Relaxed surfaces of La2W2O9 (P-1)

Miller indices refer to the conventional cell with roughly a = 7.0 Å, b = 7.2 Å, c = 7.3 Å, alpha = 70.3°, beta = 83.6°, gamma = 85.3°. A slab's termination, or an adsorbate's site, needn't be the most stable one. Unless it was free, the lattice is the bulk crystal's, which may come from another functional.

A (10-1) slab (12 La, 54 O and 12 W atoms), relaxed in r2SCAN with the first 38 atoms held:
78
Lattice="7.3655 0 0 3.1021 10.248 0 0 0 31.0655" pbc="T T F"
O 1.979 6.434 12.147
O 3.568 1.254 12.323
O 1.548 3.609 12.491
La 4.387 7.208 12.481
O 9.93 8.945 12.723
W 8.43 7.722 12.998
W 7.681 2.665 13.397
O 6.181 1.442 13.672
La 4.359 3.179 13.914
O 7.198 6.777 13.904
O 5.177 9.132 14.071
O 6.766 3.953 14.248
O 7.947 9.237 14.36
O 4.504 5.655 14.5
O 2.59 7.317 14.578
O 1.252 1.904 14.698
La 10.249 9.912 15.053
W 6.363 9.622 15.324
O 3.714 1.104 15.506
O 2.619 4.228 15.56
W 3.073 5.958 15.742
La 6.552 5.668 16.013
O 5.082 3.428 16.368
O 6.846 8.263 16.488
O 4.931 9.926 16.566
O 8.854 6.343 16.706
O 6.933 1.379 16.818
O 4.259 6.448 16.994
La 1.974 2.153 17.152
O 9.604 8.803 17.162
O 7.518 3.89 17.394
W 6.018 2.667 17.669
W 8.371 7.858 18.068
O 6.871 6.635 18.343
O 4.786 1.723 18.575
La 5.049 8.372 18.585
O 2.765 4.078 18.742
O 7.457 9.146 18.918
O 4.514 8.294 7.906
O 8.833 7.715 7.984
W 2.965 8.208 8.809
La 6.573 8.27 9.321
O 4.671 4.118 9.353
O 9.891 9.784 9.49
O 7.452 4.602 9.8
O 3.878 0.215 9.895
O 2.061 2.153 9.953
O 3.222 6.94 10.034
La 2.367 4.541 10.459
W 5.825 4.55 10.601
O 5.895 6.423 10.755
O 4.932 9.243 10.782
W 2.403 0.774 11.013
La 5.837 0.501 11.437
O 7.545 8.473 11.633
O 6.251 3.055 11.677
O 4.328 4.753 11.924
O 0.82 1.115 12.067
O 5.514 4.217 18.998
O 2.006 0.58 19.142
O 7.448 2.277 19.388
O 9.256 7.107 19.432
La 7.863 4.831 19.629
W 3.931 4.559 20.053
O 4.504 6.337 20.283
O 3.541 9.157 20.31
W 0.508 0.783 20.464
La 3.966 0.791 20.606
O 6.213 8.64 21.031
O 4.273 3.179 21.112
O 2.456 5.117 21.171
O 6.247 0.731 21.266
O 6.911 5.796 21.575
O 1.663 1.215 21.713
La 2.863 7.31 21.744
W 6.471 7.372 22.257
O 7.968 7.866 23.081
O 4.922 7.286 23.159

A (001) slab (8 La, 36 O and 8 W atoms), relaxed in r2SCAN:
52
Lattice="7.0189 0 0 0.7242 7.3298 0 0 0 29.124" pbc="T T F"
O 6.455 3.313 7.713
O 5.137 0.765 8.322
O 1.881 4.52 8.739
W 6.12 2.233 9.003
O 0.585 1.106 9.106
O 4.655 5.685 9.128
O 4.035 2.943 9.184
La 7.153 6.144 9.446
La 2.986 0.742 9.471
W 3.35 4.597 9.741
O 6.311 3.325 10.476
O 2.49 6.19 10.551
O 5.232 0.647 10.795
O 3.509 4.035 11.522
O 2.438 1.361 11.672
O 7.025 5.949 11.829
W 5.381 0.199 12.565
O 1.177 3.593 12.777
La 5.804 4.02 12.824
O 4.61 1.848 13.014
W 2.623 2.567 13.025
La 2.275 5.97 13.013
O 4.799 6.437 13.17
O 6.882 0.527 13.521
O 3.511 3.96 14.015
O 2.242 1.606 14.468
O 7.384 5.408 14.656
O 6.114 3.054 15.109
O 2.744 6.486 15.603
O 4.826 0.577 15.954
La 0.331 1.044 16.111
W 7.002 4.447 16.099
O 5.016 5.166 16.11
La 3.821 2.994 16.3
O 1.43 3.421 16.347
W 4.245 6.815 16.559
O 2.6 1.064 17.295
O 7.188 5.652 17.452
O 6.117 2.979 17.602
O 4.394 6.367 18.329
O 0.116 0.824 18.573
O 3.314 3.689 18.648
W 6.276 2.417 19.383
La 2.473 0.87 19.678
La 6.639 6.271 19.653
O 5.591 4.07 19.94
O 4.971 1.328 19.996
O 2.021 5.907 20.018
W 3.505 4.78 20.121
O 0.725 2.494 20.385
O 4.488 6.249 20.802
O 3.17 3.701 21.411

A (100) slab (8 La, 36 O and 8 W atoms), relaxed in r2SCAN:
52
Lattice="7.2928 0 0 -2.4361 6.951 0 0 0 29.4092" pbc="T T F"
O -0.329 6.012 7.827
O 2.993 1.584 8.774
La 0.751 4.135 8.883
O 3.285 4.47 8.89
O 0.279 0.854 9.139
O 5.74 3.166 9.108
W 1.976 0.209 9.21
O 1.145 6.192 9.969
W 4.592 4.281 10.08
La 5.283 0.899 10.163
O -1.157 5.36 10.277
O 1.246 3.544 11.11
O 3.744 5.735 11.134
O 1.993 0.883 11.245
O 4.38 3.021 11.357
O -0.382 1.175 12.223
W 1.165 2.185 12.319
La 0.337 5.658 12.384
O 4.593 0.323 12.48
W 3.685 6.15 13.095
O 5.324 5.392 13.183
O 0.105 3.349 13.447
O 2.375 2.052 13.645
O 2.606 4.812 13.557
La 5.075 2.42 13.839
O 6.164 0.25 14.58
O 0.365 5.824 14.829
La 1.454 3.654 15.571
O 4.154 4.023 15.764
O 3.923 1.263 15.852
O -0.868 2.725 15.963
O 1.205 0.683 16.226
W 0.408 6.875 16.315
O 1.936 5.751 16.929
La 6.192 0.416 17.025
W 5.364 3.89 17.09
O -0.382 4.899 17.187
O 2.149 3.054 18.052
O 4.536 5.191 18.164
O 2.785 0.339 18.276
O 5.283 2.531 18.3
O 0.393 0.715 19.133
La 1.246 5.176 19.246
W 1.937 1.794 19.329
O 2.948 6.834 19.44
W 4.553 5.866 20.199
O 0.789 2.908 20.301
O -1.043 5.221 20.27
O 3.244 1.605 20.519
La 5.778 1.939 20.526
O 3.536 4.491 20.635
O 6.858 0.063 21.583

A (120) slab (16 La, 72 O and 16 W atoms), relaxed in r2SCAN:
104
Lattice="7.2928 0 0 -0.7637 15.1788 0 0 0 28.9145" pbc="T T F"
O 3.724 1.678 7.784
O 5.461 10.493 8.124
O 4.762 14.333 8.569
O 2.619 3.916 9.035
O 2.35 7.667 9.041
O 1.415 10.574 8.999
O -0.249 8.681 9.083
O -0.352 12.604 9.086
O 6.892 6.029 9.163
W -0.408 10.838 9.184
W 3.621 2.314 9.362
O 2.015 14.187 9.415
La 3.558 9.931 9.468
O 5.05 3.46 9.745
W 0.702 7.354 9.788
La -0.251 14.831 9.802
W 3.721 14.038 9.935
La 0.355 3.852 10.012
La 3.918 5.654 9.995
O 1.991 1.781 10.248
O 3.789 12.203 10.236
O 4.428 0.88 10.386
O 1.671 5.772 10.674
O 6.212 10.593 10.824
O 4.586 7.864 10.986
O 7.046 1.671 11.236
O 5.246 14.127 11.225
O 0.647 7.993 11.524
O 6.267 5.172 11.723
O 3.33 9.956 11.941
O 2.946 13.969 12.135
O 0.514 14.919 12.128
O 1.289 3.603 12.257
W 1.277 1.802 12.453
O 3.653 5.277 12.471
La 4.797 12.084 12.504
O 0.149 12.333 12.465
La 5.256 0.84 12.7
W 4.412 8.521 12.659
O 2.957 1.54 13.04
La 1.327 6.001 12.994
La 0.94 9.995 13.106
W 1.411 13.505 13.052
W 5.309 4.971 13.212
O 5.608 9.703 13.295
O 5.274 3.203 13.458
O 5.275 7.048 13.518
O 2.901 8.047 13.635
O 2.42 11.992 13.654
O 0.255 1.637 13.908
O 5.294 14.022 14.198
O 6.815 5.125 14.408
O 0.566 7.907 14.506
O 1.323 14.188 14.716
O -0.167 11.395 15.007
O 4.961 1.04 15.26
O 4.48 4.985 15.279
O 2.106 5.984 15.396
O 2.107 9.829 15.456
O 1.772 3.329 15.62
W 2.072 8.061 15.702
La 6.44 3.037 15.809
La 6.054 7.031 15.92
O 4.424 11.492 15.875
W 5.206 14.706 15.862
La 2.125 12.192 16.214
W 2.969 4.511 16.255
O 7.232 0.698 16.449
La 2.584 0.948 16.411
O 3.727 7.755 16.444
W 6.104 11.23 16.462
O 6.092 9.429 16.658
O 6.103 13.292 16.787
O 3.671 14.242 16.779
O 4.051 3.076 16.974
O 1.113 7.86 17.191
O 6.734 5.039 17.39
O 0.335 11.361 17.679
O 1.371 14.084 17.69
O 2.794 5.167 17.928
O 1.169 2.439 18.09
O 5.71 7.26 18.24
O 2.953 12.152 18.528
O 3.591 0.829 18.678
O 5.389 11.251 18.667
La 3.463 7.378 18.919
La -0.267 9.179 18.903
W 2.896 14.172 18.98
W 6.679 5.678 19.127
La -0.425 13.38 19.113
O 2.331 9.572 19.169
La 3.823 3.101 19.446
O 4.602 14.023 19.5
W 3.76 10.718 19.552
W 0.496 2.194 19.731
O 0.44 0.428 19.828
O 0.337 4.351 19.832
O 0.489 7.003 19.751
O 5.965 2.458 19.915
O 5.031 5.365 19.873
O 4.762 9.116 19.879
O 1.855 13.878 20.346
O 1.92 2.539 20.79
O 3.657 11.353 21.13

A (100) slab (8 La, 36 O and 8 W atoms), relaxed in r2SCAN:
52
Lattice="7.2928 0 0 -2.4361 6.951 0 0 0 29.875" pbc="T T F"
O 1.288 3.288 7.908
O 2.08 0.56 8.221
O 2.491 6.586 8.598
La 0.437 5.327 9.028
W 1.293 1.925 9.057
O -0.321 1.023 9.242
O 5.168 5.14 9.477
W 3.669 6.111 9.858
O 0.166 3.294 10.298
O 2.547 2.117 10.375
O 2.581 4.794 10.426
La 5.289 2.495 10.718
O 5.99 0.16 11.377
O 0.28 5.972 11.372
La 1.572 3.487 12.269
O 4.249 3.994 12.482
O 3.863 1.295 12.63
O -0.83 2.684 12.777
W 0.406 6.817 12.942
O 1.184 0.616 13.067
O 1.906 5.76 13.575
La 6.129 0.465 13.868
W 5.384 3.926 13.884
O -0.394 4.968 13.882
O 2.067 3.031 14.757
O 4.459 5.234 14.831
O 2.906 0.402 15.044
O 5.298 2.605 15.118
O 0.467 0.668 15.993
W 1.981 1.711 15.991
La 1.236 5.171 16.007
O 3.023 6.828 16.3
O -1.111 5.02 16.808
W 4.523 5.771 16.933
O 0.902 2.952 17.098
O 3.502 4.341 17.245
O 3.117 1.643 17.393
La 5.794 2.15 17.606
O 1.375 5.476 18.498
O 4.649 6.615 18.503
La 2.077 3.142 19.157
O 4.784 0.843 19.449
O 4.818 3.519 19.5
O -0.094 2.342 19.577
W 1.261 6.476 20.017
O 2.197 0.496 20.398
O 0.393 4.613 20.633
La 6.928 0.31 20.847
W -1.221 3.711 20.818
O 2.438 6.002 21.277
O 5.285 5.076 21.654
O 6.078 2.348 21.967

A (100) slab (12 La, 54 O and 12 W atoms), relaxed in r2SCAN with the first 30 atoms held:
78
Lattice="7.2928 0 0 -2.4361 6.951 0 0 0 36.8301" pbc="T T F"
O 2.054 3.039 14.775
O 4.506 5.251 14.817
O 2.859 0.385 15.058
O 5.311 2.598 15.1
O 0.457 0.71 15.96
W 1.984 1.757 16.027
La 1.208 5.172 16.025
O 3.005 6.826 16.218
O -1.125 5.039 16.821
W 4.525 5.769 16.846
O 0.925 2.903 17.145
O 3.217 1.709 17.335
O 3.474 4.409 17.285
La 5.887 1.962 17.574
O 4.57 6.754 18.345
O 1.195 5.395 18.486
La 2.314 3.236 19.256
O 4.728 0.79 19.546
O 4.985 3.489 19.495
O -0.017 2.295 19.685
O 2.034 0.159 20.009
W 1.241 6.38 19.984
O 2.76 5.323 20.613
La 6.994 0.026 20.805
W -1.075 3.441 20.803
O 0.452 4.488 20.87
O 2.891 2.601 21.73
O 5.343 4.813 21.772
O 1.259 6.898 22.013
O 6.147 2.159 22.055
O 1.302 3.329 7.914
O 2.086 0.598 8.231
O 2.493 6.615 8.575
La 0.437 5.366 9.045
W 1.297 1.966 9.061
O -0.322 1.06 9.223
O 5.182 5.179 9.457
W 3.676 6.147 9.831
O 0.165 3.323 10.293
O 2.551 2.152 10.382
O 2.6 4.821 10.404
La 5.278 2.516 10.695
O 5.979 0.192 11.35
O 0.314 5.956 11.416
La 1.573 3.559 12.265
O 4.254 4.011 12.475
O 3.871 1.312 12.644
O -0.825 2.693 12.751
O 1.183 0.614 13.037
W 0.415 6.842 12.978
O 1.92 5.77 13.595
La 6.147 0.461 13.837
W 5.411 3.905 13.861
O -0.368 4.941 13.895
O 1.276 0.257 22.935
W 2.791 1.293 22.969
La 2.054 4.737 22.994
O 3.845 6.379 23.235
O -0.274 4.584 23.793
W 5.35 5.307 23.852
O 1.734 2.505 24.08
O 4.33 3.886 24.186
O 3.947 1.187 24.355
La 6.629 1.639 24.565
O -1.841 6.194 25.414
O 2.222 5.006 25.48
La 2.923 2.682 26.135
O 5.601 0.377 26.427
O 5.651 3.046 26.448
O 0.743 1.875 26.537
W 2.089 6.002 26.999
O 3.019 0.019 27.373
O 1.23 4.138 27.607
W -0.389 3.232 27.769
La -1.965 6.783 27.786
O 3.272 5.534 28.255
O -1.177 4.6 28.599
O -0.394 1.869 28.916

A (100) slab (12 La, 54 O and 12 W atoms), relaxed in r2SCAN with the first 30 atoms held:
78
Lattice="7.2928 0 0 -2.4361 6.951 0 0 0 36.3644" pbc="T T F"
La 5.051 2.4 13.864
O 6.17 0.241 14.634
O 0.359 5.833 14.775
La 1.478 3.675 15.546
O 3.892 1.228 15.835
O 4.149 3.927 15.785
O -0.853 2.733 15.974
O 1.198 0.598 16.298
W 0.404 6.818 16.274
O 1.924 5.761 16.902
La 6.158 0.464 17.095
W 5.381 3.879 17.093
O -0.384 4.926 17.16
O 2.054 3.039 18.02
O 4.506 5.251 18.062
O 2.859 0.385 18.303
O 5.311 2.598 18.345
O 0.457 0.71 19.205
W 1.984 1.757 19.272
La 1.208 5.172 19.27
O 3.005 6.826 19.462
O -1.125 5.039 20.066
W 4.525 5.769 20.09
O 0.925 2.903 20.39
O 3.474 4.409 20.529
O 3.217 1.709 20.58
La 5.887 1.962 20.819
O 4.57 6.754 21.589
O 1.195 5.395 21.73
La 2.314 3.236 22.501
O -0.338 6.004 7.823
O 2.987 1.574 8.773
La 0.732 4.121 8.88
O 3.275 4.45 8.909
O 0.273 0.849 9.142
O 5.732 3.156 9.132
W 1.969 0.2 9.207
O 1.145 6.184 9.962
W 4.577 4.277 10.104
La 5.28 0.894 10.176
O -1.16 5.354 10.273
O 1.242 3.526 11.103
O 1.989 0.873 11.245
O 3.744 5.725 11.152
O 4.374 3.011 11.379
O -0.383 1.156 12.246
W 1.161 2.173 12.323
La 0.347 5.64 12.35
O 4.596 0.316 12.504
W 3.698 6.165 13.132
O 5.338 5.415 13.193
O 0.103 3.346 13.439
O 2.37 2.047 13.648
O 2.628 4.808 13.574
O 4.995 3.59 22.717
O 4.737 0.828 22.79
O -0.031 2.29 22.926
O 2.027 0.221 23.171
W 1.231 6.423 23.232
O 2.769 5.32 23.861
W -1.088 3.463 24.042
La 4.582 6.947 24.014
O 0.455 4.481 24.118
O 2.991 2.625 24.986
O 5.376 4.763 25.119
O 1.185 6.862 25.212
O 6.124 2.111 25.261
O 1.232 0.282 26.092
La 2.085 4.743 26.188
W 2.788 1.36 26.261
O 3.784 6.404 26.402
O 1.633 2.48 27.232
O -0.2 4.787 27.223
W -1.897 5.436 27.157
O 4.091 1.186 27.456
La 6.633 1.516 27.485
O 4.378 4.063 27.592
O -2.026 6.583 28.541

A (001) slab (12 La, 54 O and 12 W atoms), relaxed in r2SCAN with the first 30 atoms held:
78
Lattice="7.0189 0 0 0.7242 7.3298 0 0 0 35.977" pbc="T T F"
O 3.513 3.961 13.997
O 2.249 1.637 14.451
O 7.376 5.377 14.673
O 6.112 3.053 15.127
O 2.785 6.511 15.586
O 4.819 0.556 16.004
La 0.36 1.098 16.109
W 6.982 4.475 16.149
O 5.002 5.156 16.149
La 3.815 2.96 16.213
O 1.392 3.415 16.378
W 4.231 6.824 16.608
O 2.596 1.022 17.329
O 7.199 5.692 17.454
O 6.08 3.031 17.595
O 4.414 6.32 18.382
O 3.295 3.66 18.523
O 0.155 0.999 18.648
W 6.263 2.528 19.369
O 2.083 5.937 19.599
O 5.492 4.196 19.829
W 3.512 4.877 19.828
La 6.679 6.392 19.764
La 2.391 0.924 19.868
O 4.951 1.466 19.973
O 0.69 2.841 20.391
O 4.382 6.299 20.85
O 3.118 3.975 21.304
O 0.502 0.385 21.526
O 6.981 5.391 21.98
O 6.476 3.296 7.721
O 5.159 0.744 8.33
O 1.902 4.514 8.731
W 6.137 2.22 9.013
O 0.602 1.092 9.12
O 4.672 5.668 9.126
O 4.048 2.925 9.178
La 3.006 0.722 9.461
La 7.169 6.132 9.456
W 3.365 4.581 9.738
O 6.323 3.315 10.481
O 2.511 6.165 10.559
O 5.24 0.639 10.803
O 3.526 4.003 11.516
O 2.443 1.344 11.66
O 7.042 5.949 11.841
W 5.389 0.193 12.573
O 1.184 3.597 12.745
La 5.819 4.016 12.852
O 4.615 1.841 13.021
W 2.629 2.573 12.986
La 2.277 5.971 13.031
O 4.806 6.43 13.167
O 6.885 0.521 13.544
O 2.885 1.5 22.433
O 5.688 2.922 22.81
La 1.199 3.38 22.946
O 5.155 0.181 22.956
W 0.846 6.779 22.991
La 4.675 5.335 23.125
O 2.291 5.755 23.232
W 4.381 1.829 23.404
O 3.452 3.403 24.136
O 0.308 0.677 24.318
O 6.968 5.349 24.461
O 4.53 1.383 25.174
O 0.965 3.186 25.418
O 4.171 6.037 25.496
W 7.129 4.771 26.239
La 6.764 1.3 26.516
La 3.325 3.22 26.521
O 6.446 6.427 26.799
O 2.149 0.93 26.857
O 5.822 3.684 26.851
W 4.357 7.131 26.964
O 1.574 4.838 27.246
O 4.611 1.278 27.647
O 4.018 6.056 28.256

A (1-10) slab (12 La, 54 O and 12 W atoms), relaxed in r2SCAN:
78
Lattice="7.3042 0 0 -3.2528 10.0625 0 0 0 29.9051" pbc="T T F"
O 4.203 5.702 7.738
O 1.542 4.64 7.786
La -0.66 6.083 8.311
O -1.701 8.135 8.491
O 6.094 1.642 8.697
W 2.746 5.612 8.775
O 3.382 1.805 9.027
La 1.08 2.376 9.147
O 1.364 6.834 9.135
O -0.528 4.352 9.795
O 3.66 7.129 9.939
W 4.844 1.371 9.965
O 3.014 4.456 10.082
O 1.006 0.135 10.225
W -2.247 8.361 10.222
O 1.684 9.685 10.183
O -0.852 7.481 10.927
O 5.954 2.307 11.197
O 1.102 2.831 11.342
W -0.455 4.12 11.644
La 1.782 7.771 11.635
O 3.654 1.605 11.731
O 0.801 5.353 11.991
O 4.139 8.514 11.956
O 5.329 4.921 12.181
La 2.958 3.842 12.508
La 0.289 0.793 12.649
O -0.654 9.355 12.875
O 2.045 10.024 13.035
O 3.128 6.319 13.236
W 3.644 0.616 13.442
O -0.328 3.225 13.425
La -1.853 7.285 13.685
O 2.172 1.863 13.823
O 0.809 7.282 13.988
O 4.562 2.632 14.207
O -2.897 9.37 14.647
O 2.072 4.515 14.831
W 2.087 6.318 14.83
W 5.999 3.382 15.075
O -1.29 5.184 15.074
O 3.678 0.33 15.258
O 3.524 7.067 15.699
O -0.027 2.418 15.917
O -1.391 7.837 16.082
La 2.634 2.414 16.22
O 1.11 6.474 16.48
W -2.862 9.084 16.464
O 4.958 3.381 16.669
O 2.788 9.738 16.871
O 1.435 0.345 17.03
La 0.492 8.907 17.256
La 5.128 5.858 17.397
O 2.756 4.779 17.724
O 3.946 1.185 17.949
O -0.02 4.346 17.914
O 4.432 8.095 18.174
La 6.304 1.929 18.27
W 1.236 5.58 18.261
O -0.321 6.868 18.563
O 2.131 7.392 18.708
O 1.633 2.219 18.978
O 6.401 0.014 19.722
W 3.029 1.339 19.683
O -0.224 9.565 19.68
O 5.072 5.243 19.823
W 3.242 8.329 19.94
O 4.426 2.57 19.966
O 1.309 5.348 20.11
O -0.583 2.865 20.771
La -0.299 7.324 20.758
O 4.703 7.894 20.878
W 5.34 4.088 21.13
O 1.991 8.058 21.208
O 2.482 1.565 21.414
La 1.441 3.617 21.595
O -0.761 5.06 22.119
O 3.882 3.998 22.167

A (011) slab (8 La, 36 O and 8 W atoms), relaxed in r2SCAN with the first 20 atoms held:
52
Lattice="7.0482 0 0 -0.2008 8.413 0 0 0 27.4276" pbc="T T F"
O 1.159 0.572 11.795
La 2.001 4.813 11.838
O 5.64 7.824 12.225
O 0.112 3.146 12.313
O 4.552 4.945 12.275
W 6.772 1.411 12.474
W 5.846 6.082 12.818
O 4.777 1.825 12.989
O 2.837 7.288 13.162
O 2.497 2.975 13.737
O 0.254 5.465 13.691
O 6.962 1.153 14.266
O 5.022 6.615 14.439
W 3.953 2.358 14.61
W 3.027 7.029 14.954
O 2.639 5.295 15.115
O 4.159 0.617 15.203
O 5.247 3.495 15.152
La 0.75 3.627 15.589
O 1.592 7.868 15.633
O 2.836 6.483 7.385
O 3.409 2.851 7.863
O 5.382 5.829 8.786
O 1.495 1.054 8.907
W 3.582 6.414 8.918
W 2.188 2.694 9.084
O 0.756 3.802 9.19
O 4.373 8.059 9.353
O 3.298 4.714 9.742
La 6.803 7.745 9.737
La 5.54 3.814 10.088
O 2.212 6.897 10.219
O 5.911 1.453 10.72
O 2.948 2.574 10.759
O 6.831 5.756 11.181
La 3.553 0.369 11.348
La 6.246 8.072 16.08
O 2.968 2.684 16.247
O 6.851 5.866 16.668
O 3.888 6.987 16.708
O 0.539 1.543 17.208
La 4.259 4.627 17.34
La 2.996 0.696 17.69
O 6.501 3.727 17.686
O 5.426 0.381 18.075
O 1.995 4.638 18.238
W 0.563 5.746 18.344
W 6.217 2.027 18.509
O 1.256 7.387 18.521
O 4.417 2.611 18.641
O 6.39 5.589 19.565
O 6.963 1.957 20.043

A (110) slab (12 La, 54 O and 12 W atoms), relaxed in r2SCAN:
78
Lattice="7.3042 0 0 -1.6351 9.5492 0 0 0 31.6973" pbc="T T F"
O 3.961 6.966 7.931
O 3.536 0.176 7.985
O 1.079 6.589 8.698
O 2.94 4.517 8.892
W 2.833 6.288 9.114
La -1.166 7.221 9.327
W 3.586 0.297 9.683
O 2.5 1.828 9.994
O 5.032 1.361 10.207
O 2.767 8.184 10.158
O 4.372 6.068 10.377
O 0.322 8.979 10.423
O -0.676 4.016 10.729
La 0.232 1.556 10.776
La 3.863 3.582 10.916
O 2.032 5.68 11.169
O 5.358 8.681 11.196
O -0.431 6.549 11.483
W 0.49 4.916 11.804
O 1.527 3.314 11.96
La 3.602 7.394 12.336
W -0.365 8.422 12.413
O 1.272 0.64 12.791
O 6.26 2.227 12.827
O 1.253 7.904 12.997
O 4.471 5.013 13.054
O 3.587 2.11 13.602
O 0.36 4.971 13.608
O 5.843 7.811 13.697
O 3.553 9.371 13.834
W 5.231 1.592 14.145
La 1.259 2.617 14.315
W 4.39 5.077 14.844
O 3.319 6.667 14.78
O 5.274 3.417 15.162
O 6.777 1.31 15.334
O 2.867 4.285 15.569
La 0.954 6.355 15.742
O 5.641 6.006 15.772
O 0.039 8.795 15.925
La 4.725 8.447 15.955
O 4.447 0.968 16.128
O 0.538 3.942 16.363
O 2.041 1.835 16.536
W 2.924 0.175 16.853
O 2.36 8.135 16.917
La 6.056 2.635 17.382
W 2.083 3.661 17.552
O 2.127 5.43 17.863
O -0.163 6.991 18
O 6.955 0.282 18.089
O 3.727 3.143 18.095
O 2.843 0.239 18.643
O 4.426 6.898 18.7
O 1.054 3.026 18.871
O 6.042 4.613 18.906
W 6.044 6.38 19.284
La 2.077 7.407 19.362
O 5.787 1.939 19.737
W 6.825 0.336 19.893
O -1.194 8.253 20.214
O 0.322 6.121 20.501
O 3.647 9.122 20.528
La 3.452 1.67 20.781
La -0.222 3.697 20.922
O 0.686 1.237 20.968
O 5.357 5.822 21.274
O 1.308 8.734 21.32
O 2.283 3.892 21.491
O 2.913 6.618 21.539
O 4.814 3.424 21.704
W 3.728 4.955 22.015
La -0.459 7.581 22.371
W 2.847 8.513 22.584
O 4.375 0.736 22.805
O 4.6 8.212 22.999
O 3.779 5.077 23.713
O 1.718 7.835 23.767

A (101) slab (12 La, 54 O and 12 W atoms), relaxed in r2SCAN with the first 46 atoms held:
78
Lattice="7.2918 0 0 1.8319 9.3732 0 0 0 33.0476" pbc="T T F"
O 1.894 6.076 12.155
O 4.034 0.477 12.334
O 4.316 4.995 12.568
O 3.634 8.161 12.736
O 6.848 3.629 12.78
O 2.317 3.395 12.876
O 6.716 6.822 12.954
W 0.766 2.369 13.235
O 6.628 1.105 13.517
La 4.589 2.618 13.522
La 3.372 6.342 14.392
O 8.624 7.855 14.397
W 7.195 6.591 14.679
O 1.245 2.138 14.961
O 5.643 5.564 15.038
O 1.113 5.331 15.134
O 4.327 0.798 15.178
O 3.644 3.965 15.346
O 3.927 8.483 15.58
O 6.066 2.884 15.759
La 6.81 0.441 15.983
O 6.688 7.708 16.066
W 5.248 9.346 16.488
W 5.161 4.197 16.56
O 3.721 5.834 16.982
La 1.767 3.729 17.064
O 2.51 1.286 17.288
O 6.482 5.06 17.467
O 4.933 0.205 17.701
O 4.25 3.371 17.87
O 2.004 8.212 17.913
O 4.765 7.979 18.009
O 7.332 2.032 18.087
W 3.214 6.952 18.369
O 1.784 5.688 18.651
La 7.037 7.201 18.656
La 3.988 1.552 19.525
O 1.949 3.065 19.53
W 0.519 1.801 19.812
O 3.693 6.721 20.094
O 6.26 0.774 20.172
O 1.729 0.541 20.268
O 6.775 5.381 20.311
O 6.092 8.548 20.48
O 4.543 3.693 20.714
O 8.515 7.467 20.893
O 4.263 2.278 7.969
La 0.964 1.66 9.488
O 6.322 3.185 9.507
W 4.823 2.011 9.578
O 6.01 0.629 9.866
O 3.206 0.92 9.941
O 3.776 5.536 10.056
O 1.545 3.869 10.349
O 3.054 8.769 10.277
O 5.705 7.602 10.703
O 4.232 3.113 10.99
La 6.044 5.153 10.994
W 2.809 4.757 11.315
W 4.644 8.87 11.356
O 1.226 1.272 11.843
La 8.522 8.575 11.997
La 1.887 4.968 21.05
O 7.351 2.897 21.205
W 5.765 4.672 21.691
W 7.6 8.786 21.733
O 4.345 1.056 22.058
La 4.365 8.389 22.054
O 4.704 5.94 22.345
O 7.032 0.301 22.699
O 7.355 4.773 22.771
O 6.633 8.006 22.991
O 5.371 3.249 23.107
O 2.567 3.541 23.182
O 2.255 0.984 23.54
W 3.754 2.158 23.47
La 7.612 2.509 23.56
O 4.314 1.891 25.078

A (1-20) slab (16 La, 72 O and 16 W atoms), relaxed in r2SCAN:
104
Lattice="7.3042 0 0 3.2425 15.9171 0 0 0 28.81" pbc="T T F"
O 4.895 15.898 7.719
O 6.858 2.873 8.029
O 5.542 13.348 8.467
O 5.248 6.693 8.755
O 9.272 12.431 9.048
O 8.197 9.821 9.07
W 5.185 14.988 9.128
W 7.667 3.188 9.506
O 2.612 7.075 9.528
La 7.524 7.412 9.49
O 1.86 2.211 9.685
O 3.976 4.404 9.721
O 3.715 10.478 9.658
La 5.885 11.366 9.71
O 7.806 4.96 9.815
O 6.759 15.669 9.827
W 4.077 6.155 9.995
W 9.301 10.862 10.052
O 3.667 15.26 10.143
La 8.713 14.167 10.395
La 4.041 2.168 10.737
O 6.094 9.071 10.729
O 6.565 2.707 10.874
O 7.766 11.889 10.972
O 5.363 13.31 11.085
O 5.324 6.556 11.333
O 2.885 12.529 11.634
O 9.289 9.967 11.699
O 5.534 0.405 11.783
O 7.671 7.192 11.755
O 2.966 5.893 11.906
O 1.805 3.359 12.217
W 6.081 8.287 12.365
La 6.828 4.846 12.476
O 3.164 0.949 12.646
La 0.568 1.055 12.573
O 4.504 3.846 12.597
W 4.387 12.979 12.598
O 7.776 14.101 12.833
O 4.465 8.712 12.986
W 2.861 4.477 13.16
La 2.169 7.953 13.163
O 5.541 11.692 13.162
O 4.368 14.698 13.226
O 7.167 9.303 13.331
W 7.751 15.809 13.329
La 8.352 11.59 13.379
O 6.136 6.797 13.842
O 6.838 2.868 13.948
O 1.338 5.503 13.868
O 3.274 12.536 14.185
O 6.007 0.388 14.293
O 3.713 6.175 14.517
O 2.384 9.944 14.625
O 1.078 1.06 14.942
O 2.883 3.695 14.862
O 6.827 15.683 14.968
La 4.611 10.89 15.431
W 5.213 6.67 15.481
O 5.796 13.177 15.478
W 6.86 2.086 15.65
O 8.595 7.782 15.584
O 7.422 10.788 15.648
La 3.49 14.527 15.647
O 8.498 13.768 15.824
O 5.187 8.379 15.977
O 5.217 2.716 16.213
La 1.848 5.508 16.237
O 6.557 5.614 16.164
W 8.576 9.501 16.212
La 2.892 1.717 16.334
W 6.882 14.193 16.445
O 7.915 3.204 16.593
O 6.754 0.67 16.904
O 4.186 6.158 17.027
O 3.674 12.513 17.111
O 5.292 15.288 17.055
O 2.773 9.951 17.176
O 4.397 0.007 17.477
O 7.6 9.17 17.725
O 5.197 10.591 17.838
O 3.156 3.855 17.936
La 5.679 4.394 18.073
O 6.869 13.409 18.081
La 4.25 8.313 18.415
O 1.992 7.22 18.667
W 5.644 0.408 18.815
W 3.662 11.618 18.758
O 1.914 1.603 18.995
O 6.204 6.81 18.983
O 5.744 2.159 19.089
O 7.86 4.352 19.125
La 7.078 11.114 19.1
O 9.248 12.002 19.152
W 2.053 3.375 19.304
La 5.439 15.068 19.32
O 10.351 15.405 19.282
W 7.778 7.492 19.682
O 4.766 12.659 19.74
O 3.691 10.049 19.762
O 7.715 15.787 20.055
O 7.421 9.132 20.343
O 2.863 3.69 20.781
O 8.068 6.582 21.091
